Relaxed structures from a DFT study of these cases:
- the reaction Sn* + HCOOH(g) → Sn(HCOO)* + H* (on O) at a top Sn atom (originally bonded to 5 O) on bare rutile SnO2(110)
- a top Sn atom (originally bonded to 5 O) carrying 1 HCOO (the surface has 1 H on its O atoms) on bare rutile SnO2(110)

They can include metastable forms and reference structures, such as a clean host or a free molecule. Learned potentials proposed many of the starting structures, and made any amorphous part.

A slab (CH2O98Sn48), relaxed in r2SCAN+rVV10 with the first 72 atoms held:
149
Lattice="11.7086 0 0 4.0184 10.9974 0 0 0 32.5" pbc="T T F"
O 7.163 0.916 6
O 9.784 2.749 6
O 12.405 4.582 6
O 3.318 6.415 6
O 5.939 8.248 6
O 8.56 10.081 6
Sn 5.852 0 7.164
Sn 8.473 1.833 7.164
Sn 11.095 3.666 7.164
Sn 13.716 5.498 7.164
Sn 4.628 7.331 7.164
Sn 7.25 9.164 7.164
O 9.682 0.104 7.285
O 4.644 1.728 7.286
O 12.303 1.937 7.285
O 7.265 3.561 7.286
O 3.216 3.77 7.285
O 9.886 5.394 7.286
O 5.837 5.603 7.285
O 12.507 7.226 7.286
O 8.458 7.436 7.285
O 3.42 9.059 7.286
O 11.079 9.269 7.285
O 6.041 10.892 7.286
Sn 11.706 0 7.57
Sn 2.619 1.833 7.57
Sn 5.24 3.666 7.57
Sn 7.861 5.498 7.57
Sn 10.482 7.331 7.57
Sn 13.104 9.164 7.57
O 7.163 0.916 8.616
O 9.784 2.749 8.616
O 12.405 4.582 8.616
O 3.318 6.415 8.616
O 5.939 8.248 8.616
O 8.56 10.08 8.616
O 11.706 0 9.556
O 2.619 1.833 9.556
O 5.24 3.666 9.556
O 7.861 5.499 9.556
O 10.482 7.332 9.556
O 13.103 9.165 9.556
Sn 7.163 0.916 10.634
Sn 9.784 2.749 10.634
Sn 12.405 4.582 10.634
Sn 3.317 6.415 10.634
Sn 5.939 8.248 10.634
Sn 8.56 10.081 10.634
O 9.226 0.756 10.745
O 5.099 1.077 10.744
O 11.847 2.589 10.745
O 7.72 2.91 10.744
O 2.76 4.421 10.745
O 10.341 4.743 10.744
O 5.381 6.254 10.745
O 12.962 6.576 10.744
O 8.002 8.087 10.745
O 3.875 8.409 10.744
O 10.623 9.92 10.745
O 6.496 10.242 10.744
Sn 1.308 0.916 10.898
Sn 3.929 2.749 10.898
Sn 6.551 4.582 10.898
Sn 9.172 6.415 10.898
Sn 11.793 8.248 10.898
Sn 14.414 10.081 10.898
O 11.706 0 12.166
O 2.619 1.833 12.166
O 5.24 3.666 12.166
O 7.861 5.498 12.166
O 10.482 7.331 12.166
O 13.104 9.164 12.166
O 7.183 0.918 12.722
O 9.807 2.753 12.739
O 12.392 4.561 12.74
O 3.298 6.417 12.72
O 5.93 8.258 12.717
O 8.552 10.091 12.718
Sn 5.859 0.005 13.978
Sn 8.487 1.845 14.007
Sn 13.7 5.489 14.008
Sn 4.621 7.326 13.975
Sn 7.25 9.165 13.984
O 4.694 1.675 14.117
O 7.3 3.511 14.144
Sn 11.093 3.667 14.078
O 3.186 3.826 14.134
O 5.791 5.661 14.122
O 12.539 7.174 14.135
O 8.414 7.498 14.127
O 11.036 9.329 14.116
O 9.652 0.151 14.169
Sn 2.632 1.839 14.221
O 12.271 1.976 14.186
O 9.916 5.347 14.16
Sn 7.855 5.502 14.246
Sn 10.478 7.334 14.248
O 3.457 9.007 14.155
Sn 13.094 9.159 14.224
O 6.075 10.835 14.16
Sn 15.724 10.993 14.242
Sn 5.243 3.669 14.252
O 7.16 0.905 15.329
O 3.325 6.428 15.326
O 5.935 8.247 15.322
O 8.558 10.087 15.33
O 9.757 2.724 15.37
O 12.437 4.597 15.374
O 2.722 1.803 16.227
O 13.064 9.144 16.238
O 5.245 3.671 16.275
O 7.789 5.56 16.258
O 10.447 7.41 16.261
O 4.04 10.922 16.306
Sn 7.167 0.914 17.311
O 11.841 2.582 17.323
O 10.353 4.729 17.318
Sn 3.311 6.416 17.309
Sn 5.944 8.237 17.299
Sn 8.558 10.09 17.312
Sn 9.792 2.774 17.415
Sn 12.391 4.575 17.425
O 9.2 0.787 17.592
Sn 1.361 0.969 17.552
O 5.133 1.023 17.627
O 7.741 2.836 17.588
O 2.741 4.484 17.581
O 5.329 6.321 17.635
O 13.015 6.545 17.581
O 7.958 8.161 17.627
O 3.914 8.382 17.609
O 10.584 9.978 17.626
Sn 14.346 10.042 17.597
O 6.505 10.197 17.602
Sn 3.942 2.775 17.731
Sn 6.557 4.576 17.719
Sn 9.175 6.401 17.669
Sn 11.775 8.228 17.73
O 2.569 1.844 18.845
O 5.249 3.673 18.906
O 7.894 5.475 18.867
O 10.476 7.289 18.88
O 13.113 9.177 18.869
O 4.028 10.994 18.876
O 10.209 2.944 19.521
O 12.024 4.34 19.517
H 11.391 0.454 19.658
C 11.104 3.668 20.052
H 11.079 3.705 21.148

A slab (CH2O98Sn48), relaxed in r2SCAN+rVV10 with the first 72 atoms held:
149
Lattice="11.7086 0 0 4.0184 10.9974 0 0 0 32.5" pbc="T T F"
O 7.163 0.916 6
O 9.784 2.749 6
O 12.405 4.582 6
O 3.318 6.415 6
O 5.939 8.248 6
O 8.56 10.081 6
Sn 5.852 0 7.164
Sn 8.473 1.833 7.164
Sn 11.095 3.666 7.164
Sn 13.716 5.498 7.164
Sn 4.628 7.331 7.164
Sn 7.25 9.164 7.164
O 9.682 0.104 7.285
O 4.644 1.728 7.286
O 12.303 1.937 7.285
O 7.265 3.561 7.286
O 3.216 3.77 7.285
O 9.886 5.394 7.286
O 5.837 5.603 7.285
O 12.507 7.226 7.286
O 8.458 7.436 7.285
O 3.42 9.059 7.286
O 11.079 9.269 7.285
O 6.041 10.892 7.286
Sn 11.706 0 7.57
Sn 2.619 1.833 7.57
Sn 5.24 3.666 7.57
Sn 7.861 5.498 7.57
Sn 10.482 7.331 7.57
Sn 13.104 9.164 7.57
O 7.163 0.916 8.616
O 9.784 2.749 8.616
O 12.405 4.582 8.616
O 3.318 6.415 8.616
O 5.939 8.248 8.616
O 8.56 10.08 8.616
O 11.706 0 9.556
O 2.619 1.833 9.556
O 5.24 3.666 9.556
O 7.861 5.499 9.556
O 10.482 7.332 9.556
O 13.103 9.165 9.556
Sn 7.163 0.916 10.634
Sn 9.784 2.749 10.634
Sn 12.405 4.582 10.634
Sn 3.317 6.415 10.634
Sn 5.939 8.248 10.634
Sn 8.56 10.081 10.634
O 9.226 0.756 10.745
O 5.099 1.077 10.744
O 11.847 2.589 10.745
O 7.72 2.91 10.744
O 2.76 4.421 10.745
O 10.341 4.743 10.744
O 5.381 6.254 10.745
O 12.962 6.576 10.744
O 8.002 8.087 10.745
O 3.875 8.409 10.744
O 10.623 9.92 10.745
O 6.496 10.242 10.744
Sn 1.308 0.916 10.898
Sn 3.929 2.749 10.898
Sn 6.551 4.582 10.898
Sn 9.172 6.415 10.898
Sn 11.793 8.248 10.898
Sn 14.414 10.081 10.898
O 11.706 0 12.166
O 2.619 1.833 12.166
O 5.24 3.666 12.166
O 7.861 5.498 12.166
O 10.482 7.331 12.166
O 13.104 9.164 12.166
O 7.184 0.915 12.72
O 9.808 2.751 12.741
O 12.382 4.579 12.741
O 3.297 6.414 12.72
O 5.931 8.255 12.718
O 8.569 10.072 12.717
Sn 5.859 0.004 13.975
Sn 8.489 1.845 14.006
Sn 13.7 5.486 14.005
Sn 4.622 7.326 13.974
Sn 7.25 9.164 13.987
O 4.691 1.671 14.121
O 7.298 3.508 14.139
Sn 11.095 3.665 14.086
O 3.183 3.822 14.143
O 5.789 5.659 14.125
O 8.41 7.493 14.123
O 6.088 10.834 14.118
Sn 0.007 0.001 14.221
O 9.646 0.145 14.175
Sn 2.628 1.832 14.248
O 12.276 1.987 14.155
Sn 5.241 3.664 14.249
O 9.914 5.344 14.15
Sn 7.853 5.497 14.248
O 12.545 7.186 14.172
Sn 10.474 7.328 14.221
O 3.449 9 14.151
Sn 13.104 9.165 14.245
O 11.05 9.328 14.154
O 7.155 0.908 15.32
O 3.323 6.427 15.319
O 5.928 8.251 15.33
O 8.567 10.08 15.328
O 9.755 2.721 15.376
O 12.433 4.616 15.378
O 10.422 7.384 16.226
O 4.086 10.929 16.227
O 2.697 1.774 16.26
O 5.243 3.661 16.27
O 7.791 5.544 16.261
O 13.105 9.163 16.324
Sn 7.163 0.923 17.297
O 11.845 2.592 17.309
O 10.349 4.733 17.316
Sn 3.327 6.394 17.293
Sn 5.937 8.251 17.312
Sn 8.565 10.074 17.31
Sn 9.807 2.756 17.431
Sn 12.387 4.569 17.433
O 9.177 0.764 17.578
O 5.146 1.001 17.637
O 7.749 2.835 17.587
O 2.735 4.484 17.574
O 5.343 6.323 17.625
O 13.026 6.564 17.614
O 7.968 8.139 17.613
Sn 11.739 8.195 17.6
O 3.887 8.355 17.641
O 10.612 9.96 17.605
Sn 14.471 10.129 17.601
O 6.535 10.183 17.619
Sn 1.323 0.944 17.68
Sn 3.931 2.756 17.718
Sn 6.555 4.565 17.718
Sn 9.161 6.381 17.68
O 11.694 0.018 18.848
O 10.502 7.304 18.847
O 2.6 1.857 18.881
O 5.237 3.669 18.891
O 7.882 5.47 18.881
O 13.065 9.217 18.894
O 10.17 2.991 19.519
O 12.032 4.325 19.521
H 13.289 8.889 19.77
C 11.102 3.655 20.051
H 11.103 3.652 21.148
